Relaxed structures from a DFT study of Ru(CH3C(CH)C(CH2)CH3)(CO)3 adsorbed on Ru/Si-terminated CsCl-type RuSi(110)

They can include metastable forms and reference structures, such as a clean host or a free molecule. Learned potentials proposed many of the starting structures, and made any amorphous part.

A slab (C9H9O3Ru57Si56), relaxed in rev-vdW-DF2 with the first 56 atoms held:
134
Lattice="14.3579 0 0 -4.786 11.8446 0 0 0 25" pbc="T T F"
Si 3.59 0 6
Si 10.768 0 6
Ru 1.196 0.846 6
Ru 8.375 0.846 6
Si 5.982 1.692 6
Si 13.161 1.692 6
Ru 3.59 2.538 6
Ru 10.768 2.538 6
Si 1.196 3.384 6
Si 8.375 3.384 6
Ru -1.196 4.23 6
Ru 5.982 4.23 6
Si 3.59 5.076 6
Si 10.768 5.076 6
Ru 1.196 5.922 6
Ru 8.375 5.922 6
Si -1.196 6.768 6
Si 5.982 6.768 6
Ru 3.59 7.614 6
Ru 10.768 7.614 6
Si 1.197 8.46 6
Si 8.375 8.46 6
Ru -1.196 9.306 6
Ru 5.982 9.306 6
Si -3.59 10.152 6
Si 3.59 10.152 6
Ru 1.197 10.999 6
Ru 8.375 10.999 6
Si 0 0 8.072
Si 7.179 0 8.072
Ru 4.786 0.846 8.072
Ru 11.965 0.846 8.072
Si 2.393 1.692 8.072
Si 9.572 1.692 8.072
Ru 0 2.538 8.072
Ru 7.179 2.538 8.072
Si 4.786 3.384 8.072
Si 11.965 3.384 8.072
Ru 2.393 4.23 8.072
Ru 9.572 4.23 8.072
Si 0 5.076 8.072
Si 7.179 5.076 8.072
Ru -2.393 5.922 8.072
Ru 4.786 5.922 8.072
Si 2.393 6.768 8.072
Si 9.572 6.768 8.072
Ru 0 7.614 8.072
Ru 7.179 7.614 8.072
Si -2.393 8.46 8.072
Si 4.786 8.46 8.072
Ru 2.393 9.306 8.072
Ru 9.572 9.306 8.072
Si 0 10.152 8.072
Si 7.179 10.152 8.072
Ru -2.393 10.999 8.072
Ru 4.786 10.999 8.072
Ru 1.22 0.87 10.073
Ru 8.365 0.877 10.105
Ru 10.763 2.547 10.088
Ru -1.194 4.232 10.082
Ru 6.029 4.201 10.119
Ru 1.216 5.9 10.099
Ru 8.375 5.937 10.08
Ru 3.605 7.612 10.082
Ru 10.779 7.613 10.084
Ru -1.198 9.33 10.086
Ru 6.004 9.304 10.076
Ru 1.176 11.031 10.111
Ru 8.397 11.014 10.084
Si 5.995 1.703 10.236
Si 13.148 1.686 10.173
Ru 3.621 2.571 10.188
Si 1.172 3.383 10.207
Si 8.395 3.396 10.198
Si 3.597 5.09 10.199
Si 10.773 5.086 10.174
Si -1.203 6.775 10.181
Si 5.991 6.774 10.179
Si 1.188 8.461 10.172
Si 8.376 8.46 10.186
Si 3.597 10.134 10.169
Si -3.589 10.154 10.175
Si -1.198 11.838 10.218
Si 5.987 11.835 10.172
Ru 11.94 0.833 12.118
Ru -0.062 2.499 12.116
Ru 9.586 4.286 12.114
Ru -2.382 5.914 12.126
Ru 4.771 5.898 12.134
Ru -0.023 7.64 12.111
Ru 7.168 7.614 12.127
Ru 2.389 9.276 12.105
Ru 9.579 9.299 12.114
Ru -2.439 11.009 12.132
Ru 4.801 10.966 12.101
Si 2.315 1.665 12.152
Si 9.617 1.684 12.242
Si 7.162 5.078 12.226
Si 2.363 6.787 12.242
Si 2.432 11.771 12.152
Ru 4.885 0.849 12.266
Ru 7.261 2.502 12.284
Si 11.936 3.377 12.305
Ru 2.289 4.28 12.263
Si -0.05 5.092 12.254
Si 9.589 6.792 12.296
Si -2.409 8.441 12.319
Si 4.776 8.441 12.294
Si -0.022 10.142 12.284
Si 7.196 10.153 12.303
Si 9.503 11.801 12.349
Si 4.761 3.354 12.39
C 4.424 2.187 14.073
H 3.437 1.859 14.422
C 2.129 4.147 14.377
C 5.454 1.277 14.467
C 6.883 1.716 14.507
C 7.232 3.086 14.453
H 6.471 3.85 14.645
Ru 4.094 4.415 14.557
H 8.233 3.364 14.797
H 3.046 11.588 14.795
H 8.903 1.142 15.038
O 1.225 3.956 15.12
C 7.873 0.78 15.163
C 3.949 6.204 15.153
H -0.771 11.705 15.248
H 0.902 11.105 15.297
C 5.061 0.155 15.411
O 3.865 7.26 15.621
H 7.653 0.753 16.244
C 4.396 3.846 16.328
H 5.161 0.505 16.455
O 4.592 3.443 17.397

A slab (C9H9O3Ru57Si56), relaxed in rev-vdW-DF2 with the first 56 atoms held:
134
Lattice="14.3579 0 0 -4.786 11.8446 0 0 0 25" pbc="T T F"
Si 3.59 0 6
Si 10.768 0 6
Ru 1.196 0.846 6
Ru 8.375 0.846 6
Si 5.982 1.692 6
Si 13.161 1.692 6
Ru 3.59 2.538 6
Ru 10.768 2.538 6
Si 1.196 3.384 6
Si 8.375 3.384 6
Ru -1.196 4.23 6
Ru 5.982 4.23 6
Si 3.59 5.076 6
Si 10.768 5.076 6
Ru 1.196 5.922 6
Ru 8.375 5.922 6
Si -1.196 6.768 6
Si 5.982 6.768 6
Ru 3.59 7.614 6
Ru 10.768 7.614 6
Si 1.197 8.46 6
Si 8.375 8.46 6
Ru -1.196 9.306 6
Ru 5.982 9.306 6
Si -3.59 10.152 6
Si 3.59 10.152 6
Ru 1.197 10.999 6
Ru 8.375 10.999 6
Si 0 0 8.072
Si 7.179 0 8.072
Ru 4.786 0.846 8.072
Ru 11.965 0.846 8.072
Si 2.393 1.692 8.072
Si 9.572 1.692 8.072
Ru 0 2.538 8.072
Ru 7.179 2.538 8.072
Si 4.786 3.384 8.072
Si 11.965 3.384 8.072
Ru 2.393 4.23 8.072
Ru 9.572 4.23 8.072
Si 0 5.076 8.072
Si 7.179 5.076 8.072
Ru -2.393 5.922 8.072
Ru 4.786 5.922 8.072
Si 2.393 6.768 8.072
Si 9.572 6.768 8.072
Ru 0 7.614 8.072
Ru 7.179 7.614 8.072
Si -2.393 8.46 8.072
Si 4.786 8.46 8.072
Ru 2.393 9.306 8.072
Ru 9.572 9.306 8.072
Si 0 10.152 8.072
Si 7.179 10.152 8.072
Ru -2.393 10.999 8.072
Ru 4.786 10.999 8.072
Ru 1.189 0.85 10.081
Ru 3.59 2.538 10.077
Ru -1.224 4.233 10.077
Ru 6 4.205 10.1
Ru 1.195 5.918 10.076
Ru 8.37 5.923 10.078
Ru 3.604 7.625 10.066
Ru 10.78 7.612 10.068
Ru -1.177 9.323 10.082
Ru 5.953 9.36 10.127
Ru 1.232 11.006 10.082
Ru 8.368 11.02 10.105
Ru 8.379 0.872 10.183
Si 5.961 1.685 10.195
Si 13.175 1.684 10.213
Ru 10.808 2.469 10.166
Si 1.196 3.388 10.163
Si 8.38 3.402 10.195
Si 3.579 5.082 10.177
Si 10.772 5.1 10.18
Si -1.199 6.768 10.179
Si 5.973 6.766 10.171
Si 1.19 8.446 10.165
Si 8.386 8.442 10.168
Si -3.579 10.144 10.172
Si 3.577 10.142 10.217
Si -1.21 11.839 10.167
Si 10.78 0.004 10.281
Ru 4.736 0.801 12.097
Ru 0.016 2.599 12.109
Ru 2.38 4.217 12.115
Ru 9.598 4.254 12.101
Ru 4.758 5.939 12.107
Ru -2.389 5.954 12.13
Ru -0.012 7.603 12.113
Ru 7.166 7.614 12.104
Ru 2.347 9.229 12.111
Ru 9.601 9.267 12.102
Si 7.234 10.094 12.143
Ru -2.405 10.994 12.117
Si 0.079 0.015 12.218
Si 4.706 3.39 12.217
Si 11.999 3.438 12.217
Si 7.179 5.126 12.244
Si 4.761 8.452 12.243
Si 2.275 11.742 12.229
Ru 12.072 0.744 12.341
Si 9.62 1.761 12.257
Ru 7.053 2.66 12.275
Si 0.015 5.111 12.344
Si 2.343 6.703 12.334
Si 9.569 6.776 12.331
Si -2.364 8.478 12.322
Si -0.054 10.106 12.338
Ru 4.753 11.01 12.285
Si 2.374 1.685 12.355
Ru 8.254 0.938 14.198
C 6.887 2.684 14.276
C 11.855 1.494 14.442
C 4.755 11.124 14.471
C 12.025 0.095 14.633
H 10.884 1.959 14.571
H 12.696 2.12 14.752
H 7.341 9.142 14.829
C 6.131 10.965 14.757
H 4.191 10.269 14.86
H 8.95 10.562 14.898
H 14.118 0.445 15.057
C 6.943 0.029 15.246
O 6.382 3.235 15.183
C 8.565 11.528 15.252
H 5.659 8.944 15.369
C 6.51 9.636 15.364
C 9.005 1.851 15.698
O 1.391 11.32 15.907
H 8.44 11.457 16.346
H 6.85 9.781 16.404
O 9.351 2.347 16.682

A slab (C9H9O3Ru57Si56), relaxed in rev-vdW-DF2 with the first 56 atoms held:
134
Lattice="14.3579 0 0 -4.786 11.8446 0 0 0 25" pbc="T T F"
Si 3.59 0 6
Si 10.768 0 6
Ru 1.196 0.846 6
Ru 8.375 0.846 6
Si 5.982 1.692 6
Si 13.161 1.692 6
Ru 3.59 2.538 6
Ru 10.768 2.538 6
Si 1.196 3.384 6
Si 8.375 3.384 6
Ru -1.196 4.23 6
Ru 5.982 4.23 6
Si 3.59 5.076 6
Si 10.768 5.076 6
Ru 1.196 5.922 6
Ru 8.375 5.922 6
Si -1.196 6.768 6
Si 5.982 6.768 6
Ru 3.59 7.614 6
Ru 10.768 7.614 6
Si 1.197 8.46 6
Si 8.375 8.46 6
Ru -1.196 9.306 6
Ru 5.982 9.306 6
Si -3.59 10.152 6
Si 3.59 10.152 6
Ru 1.197 10.999 6
Ru 8.375 10.999 6
Si 0 0 8.072
Si 7.179 0 8.072
Ru 4.786 0.846 8.072
Ru 11.965 0.846 8.072
Si 2.393 1.692 8.072
Si 9.572 1.692 8.072
Ru 0 2.538 8.072
Ru 7.179 2.538 8.072
Si 4.786 3.384 8.072
Si 11.965 3.384 8.072
Ru 2.393 4.23 8.072
Ru 9.572 4.23 8.072
Si 0 5.076 8.072
Si 7.179 5.076 8.072
Ru -2.393 5.922 8.072
Ru 4.786 5.922 8.072
Si 2.393 6.768 8.072
Si 9.572 6.768 8.072
Ru 0 7.614 8.072
Ru 7.179 7.614 8.072
Si -2.393 8.46 8.072
Si 4.786 8.46 8.072
Ru 2.393 9.306 8.072
Ru 9.572 9.306 8.072
Si 0 10.152 8.072
Si 7.179 10.152 8.072
Ru -2.393 10.999 8.072
Ru 4.786 10.999 8.072
Ru 8.388 0.845 10.085
Ru 1.194 0.862 10.081
Ru 3.567 2.571 10.107
Ru 10.784 2.551 10.081
Ru -1.167 4.245 10.069
Ru 5.979 4.25 10.088
Ru 8.375 5.934 10.087
Ru 3.605 7.598 10.116
Ru 10.775 7.609 10.089
Ru -1.176 9.277 10.109
Ru 5.974 9.302 10.081
Ru 1.213 10.989 10.091
Ru 8.378 10.991 10.083
Si 3.582 0.002 10.173
Si 5.988 1.686 10.173
Si 13.156 1.689 10.176
Si 1.19 3.368 10.21
Si 8.376 3.378 10.175
Si 3.598 5.064 10.227
Si 10.764 5.067 10.174
Ru 1.206 5.97 10.186
Si -1.212 6.766 10.212
Si 6.007 6.78 10.198
Si 1.209 8.481 10.198
Si 8.377 8.465 10.18
Si -3.599 10.156 10.178
Si 3.588 10.153 10.204
Si 5.981 11.841 10.177
Ru 4.777 0.838 12.107
Ru 11.957 0.833 12.113
Ru -0.047 2.528 12.127
Ru 7.189 2.518 12.115
Ru 9.55 4.225 12.116
Ru 11.937 5.86 12.12
Ru 7.195 7.65 12.128
Ru 9.579 9.296 12.124
Ru -2.427 11.028 12.109
Ru 4.801 10.997 12.124
Si 4.814 3.334 12.188
Ru 2.426 4.237 12.23
Si -0.038 5.046 12.16
Ru 4.815 5.876 12.211
Si -2.453 8.474 12.237
Si 4.786 8.462 12.212
Ru 2.329 9.314 12.181
Si 7.186 0.005 12.262
Si 2.373 1.683 12.29
Si 9.582 1.698 12.32
Si 11.898 3.331 12.339
Si 7.214 5.081 12.251
Si 2.455 6.741 12.26
Si 9.561 6.759 12.304
Ru -0.115 7.708 12.295
Si -0.057 10.204 12.258
Si 7.205 10.173 12.319
Si 9.537 11.823 12.316
C 1.955 5.363 14.217
C -0.357 7.575 14.336
C 4.365 5.825 14.433
Ru 1.798 7.541 14.425
C 3.246 4.835 14.48
H 1.119 4.785 14.633
H 4.501 8.012 14.698
C 2.068 9.414 14.829
H 6.05 4.453 14.866
C 3.862 7.164 14.99
H 4.287 2.986 15.052
H 6.408 6.183 15.085
O -1.232 7.502 15.121
H 2.513 2.932 15.217
C 5.629 5.415 15.194
C 3.396 3.579 15.306
O 2.286 10.405 15.396
H 3.924 7.109 16.094
C 1.441 7.062 16.236
H 5.402 5.331 16.275
H 3.502 3.879 16.365
O 1.249 6.714 17.315

A slab (C9H9O3Ru57Si56), relaxed in rev-vdW-DF2 with the first 56 atoms held:
134
Lattice="14.3579 0 0 -4.786 11.8446 0 0 0 25" pbc="T T F"
Si 3.59 0 6
Si 10.768 0 6
Ru 1.196 0.846 6
Ru 8.375 0.846 6
Si 5.982 1.692 6
Si 13.161 1.692 6
Ru 3.59 2.538 6
Ru 10.768 2.538 6
Si 1.196 3.384 6
Si 8.375 3.384 6
Ru -1.196 4.23 6
Ru 5.982 4.23 6
Si 3.59 5.076 6
Si 10.768 5.076 6
Ru 1.196 5.922 6
Ru 8.375 5.922 6
Si -1.196 6.768 6
Si 5.982 6.768 6
Ru 3.59 7.614 6
Ru 10.768 7.614 6
Si 1.197 8.46 6
Si 8.375 8.46 6
Ru -1.196 9.306 6
Ru 5.982 9.306 6
Si -3.59 10.152 6
Si 3.59 10.152 6
Ru 1.197 10.999 6
Ru 8.375 10.999 6
Si 0 0 8.072
Si 7.179 0 8.072
Ru 4.786 0.846 8.072
Ru 11.965 0.846 8.072
Si 2.393 1.692 8.072
Si 9.572 1.692 8.072
Ru 0 2.538 8.072
Ru 7.179 2.538 8.072
Si 4.786 3.384 8.072
Si 11.965 3.384 8.072
Ru 2.393 4.23 8.072
Ru 9.572 4.23 8.072
Si 0 5.076 8.072
Si 7.179 5.076 8.072
Ru -2.393 5.922 8.072
Ru 4.786 5.922 8.072
Si 2.393 6.768 8.072
Si 9.572 6.768 8.072
Ru 0 7.614 8.072
Ru 7.179 7.614 8.072
Si -2.393 8.46 8.072
Si 4.786 8.46 8.072
Ru 2.393 9.306 8.072
Ru 9.572 9.306 8.072
Si 0 10.152 8.072
Si 7.179 10.152 8.072
Ru -2.393 10.999 8.072
Ru 4.786 10.999 8.072
Ru 1.186 0.848 10.084
Ru 8.36 0.849 10.081
Ru 3.59 2.524 10.08
Ru 10.749 2.561 10.099
Ru -1.198 4.229 10.082
Ru 5.936 4.26 10.12
Ru 1.203 5.914 10.088
Ru 3.601 7.584 10.105
Ru 10.746 7.59 10.073
Ru -1.217 9.291 10.084
Ru 6.004 9.275 10.11
Ru 1.175 11.001 10.077
Ru 8.378 10.975 10.086
Si 3.589 0.002 10.186
Si 10.777 0 10.172
Si 5.974 1.687 10.179
Si 13.168 1.686 10.181
Si 1.192 3.375 10.175
Si 8.368 3.371 10.2
Si 3.571 5.066 10.199
Si 10.793 5.078 10.207
Ru 8.344 5.89 10.188
Si -1.183 6.775 10.173
Si 5.971 6.758 10.236
Si 1.192 8.47 10.172
Si 8.378 8.467 10.217
Si -3.59 10.151 10.175
Si 3.582 10.171 10.169
Ru 4.797 0.847 12.127
Ru 11.989 0.821 12.11
Ru -0.01 2.547 12.126
Ru 7.194 2.562 12.134
Ru 2.38 4.176 12.116
Ru -2.33 5.961 12.116
Ru 0.025 7.628 12.118
Ru 2.379 9.34 12.101
Ru 9.62 9.296 12.132
Ru -2.4 11.006 12.114
Ru 4.791 11.03 12.105
Si 9.602 1.674 12.243
Si 4.805 3.385 12.229
Si 2.348 6.777 12.242
Si 9.652 6.795 12.151
Si 4.748 8.535 12.151
Si 0.017 0.019 12.319
Si 7.189 0.019 12.294
Si 2.376 1.669 12.295
Si 12.015 3.369 12.254
Ru 9.676 4.181 12.263
Si 0.031 5.084 12.305
Ru 4.706 5.961 12.283
Ru 7.083 7.614 12.265
Si -2.324 8.505 12.348
Si -0.017 10.153 12.303
Si 7.202 10.165 12.284
Si 7.203 5.108 12.389
C 7.549 6.275 14.07
C 9.835 4.304 14.378
H 8.539 6.595 14.416
C 4.735 5.399 14.459
C 5.096 6.765 14.513
C 6.528 7.193 14.467
Ru 7.867 4.046 14.555
H 5.49 4.628 14.65
H 3.732 5.129 14.804
H 4.168 8.748 14.795
H 3.081 7.363 15.037
O 10.739 4.485 15.122
C 8.002 2.257 15.152
C 4.115 7.713 15.164
H 7.982 8.598 15.238
H 6.314 9.21 15.302
C 6.936 8.312 15.409
O 8.078 1.201 15.62
H 4.333 7.739 16.246
C 7.567 4.62 16.325
H 6.842 7.96 16.453
O 7.371 5.03 17.391
